Relaxed surfaces of NiPd3Sc4 (Im-3m)

Miller indices refer to the conventional cell with roughly a = 6.5 Å. A slab's termination, or an adsorbate's site, needn't be the most stable one. Unless it was free, the lattice is the bulk crystal's, which may come from another functional.

A (110) slab (3 Ni, 9 Pd and 12 Sc atoms), relaxed in r2SCAN with the first 8 atoms held:
24
Lattice="5.6502 0 0 -1.8834 5.3271 0 0 0 26.4335" pbc="T T F"
Pd 0 0 12.063
Sc 2.825 0 12.063
Sc -0.942 2.664 12.063
Ni 1.883 2.664 12.063
Sc 0.942 1.332 14.37
Pd 3.767 1.332 14.37
Pd 0 3.995 14.37
Sc 2.825 3.995 14.37
Sc 2.825 0 7.42
Sc -0.942 2.664 7.42
Pd 1.883 2.664 7.626
Ni 0 0 7.817
Pd 3.793 1.314 9.706
Pd -0.026 4.014 9.706
Sc 0.951 1.345 9.776
Sc 2.816 3.982 9.776
Sc 2.825 0 16.669
Sc -0.942 2.664 16.669
Pd 1.883 2.664 16.709
Ni 0 0 16.792
Pd 3.782 1.321 18.781
Pd -0.015 4.006 18.781
Sc 0.929 1.313 18.987
Sc 2.838 4.014 18.987

A (211) slab (4 Ni, 12 Pd and 16 Sc atoms), relaxed in r2SCAN:
32
Lattice="5.6502 0 0 0 9.2268 0 0 0 25.5542" pbc="T T F"
Sc 3.081 2.179 7.588
Pd 0.218 2.28 7.81
Sc 1.048 4.668 8.771
Sc 1.046 9.164 8.775
Pd 3.879 4.432 8.962
Ni 3.821 0.254 9.146
Sc 4.592 6.945 9.916
Pd 2.004 2.304 10.148
Pd 1.802 6.916 10.179
Sc 4.839 2.332 10.263
Ni 0.14 4.71 11.328
Sc 2.849 4.609 11.443
Pd 0.027 9.185 11.416
Sc 2.828 0.012 11.503
Pd 3.827 6.901 12.621
Sc 0.922 6.916 12.722
Sc 0.961 2.303 12.833
Pd 3.707 2.287 12.933
Pd 1.856 4.572 14.138
Sc 4.706 4.626 14.051
Sc 4.685 9.222 14.112
Ni 1.744 0.097 14.226
Sc 2.695 6.945 15.292
Pd 0.081 2.303 15.376
Pd 5.53 6.918 15.406
Sc 2.942 2.331 15.638
Ni 3.713 4.868 16.408
Pd 3.654 9.045 16.592
Sc 0.835 0.054 16.784
Sc 0.837 4.55 16.779
Pd 1.666 6.894 17.744
Sc 4.453 6.792 17.966

A (321) slab (6 Ni, 18 Pd and 24 Sc atoms), relaxed in r2SCAN with the first 16 atoms held:
48
Lattice="5.6502 0 0 -1.8834 14.0942 0 0 0 24.4904" pbc="T T F"
Pd 1.883 5.537 10.937
Sc 4.709 5.537 10.937
Sc 0.942 12.584 10.937
Pd 3.767 12.584 10.937
Ni 0 3.02 11.809
Sc 2.825 3.02 11.809
Sc -0.942 10.067 11.809
Pd 1.883 10.067 11.809
Sc 0.942 0.503 12.681
Pd 3.767 0.503 12.681
Pd 0 7.55 12.681
Sc 2.825 7.55 12.681
Sc 0.942 5.034 13.553
Pd 3.767 5.034 13.553
Ni 0 12.081 13.553
Sc 2.825 12.081 13.553
Sc 3.023 1.46 7.53
Sc -0.855 8.607 7.558
Pd 0.165 1.328 7.704
Pd 2.014 8.423 7.712
Sc 2.914 6 8.312
Sc -0.815 13.003 8.287
Pd 0.025 6.173 8.524
Ni 1.934 13.301 8.672
Sc 0.85 3.529 9.133
Sc 2.701 10.638 9.08
Pd 3.682 3.491 9.281
Pd -0.128 10.524 9.291
Pd 2.005 1.014 10.042
Ni 3.882 8.069 9.961
Sc 4.808 1.021 10.127
Sc 1.006 8.06 10.101
Sc 4.66 2.527 14.332
Pd 1.83 2.519 14.436
Sc 0.873 9.569 14.376
Pd 3.688 9.522 14.453
Ni 2.084 7.063 15.085
Pd 0.113 0.029 15.209
Sc -0.768 7.001 15.412
Sc 1.059 14.083 15.405
Pd -0.095 4.363 16.004
Pd 1.837 11.42 15.966
Sc -1.011 11.642 16.142
Sc 2.707 4.669 16.213
Ni 3.591 2.259 16.558
Pd -0.152 9.209 16.804
Sc 0.805 1.979 16.947
Sc 2.644 8.821 16.896

A (111) slab (6 Ni, 18 Pd and 24 Sc atoms), relaxed in r2SCAN with the first 20 atoms held:
48
Lattice="9.2268 0 0 4.6134 7.9907 0 0 0 26.2005" pbc="T T F"
Pd 2.307 1.332 11.217
Pd 6.92 1.332 11.217
Pd 4.613 5.327 11.217
Ni 9.227 5.327 11.217
Sc 4.613 2.664 12.159
Sc 9.227 2.664 12.159
Sc 6.92 6.659 12.159
Sc 11.534 6.659 12.159
Ni 0 0 13.1
Pd 4.613 0 13.1
Pd 2.307 3.995 13.1
Pd 6.92 3.995 13.1
Sc 2.307 1.332 14.042
Sc 6.92 1.332 14.042
Sc 4.613 5.327 14.042
Sc 9.227 5.327 14.042
Ni 4.613 2.664 14.984
Pd 9.227 2.664 14.984
Pd 6.92 6.659 14.984
Pd 11.534 6.659 14.984
Pd 2.306 3.983 7.794
Pd 6.921 3.983 7.794
Ni 9.227 0.04 8.093
Sc 2.35 1.321 8.391
Sc 6.876 1.321 8.391
Sc 4.613 5.324 8.354
Sc 9.227 5.337 8.441
Pd 9.227 2.63 9.243
Pd 6.932 6.686 9.35
Pd 11.521 6.686 9.35
Ni 4.613 2.625 9.519
Sc 6.933 3.997 10.304
Sc 11.52 3.997 10.304
Sc 9.227 7.98 10.278
Sc 9.227 0.006 10.379
Sc 4.613 0.029 15.874
Sc 2.333 3.976 15.893
Sc 6.894 3.976 15.893
Sc 4.613 7.984 15.937
Ni 9.227 5.275 16.659
Pd 2.283 1.348 16.805
Pd 6.944 1.348 16.805
Pd 4.613 5.329 16.756
Sc 4.613 2.706 17.704
Sc 9.227 2.855 17.699
Sc 7.074 6.518 17.76
Sc 11.379 6.518 17.76
Pd 4.613 0.063 18.385
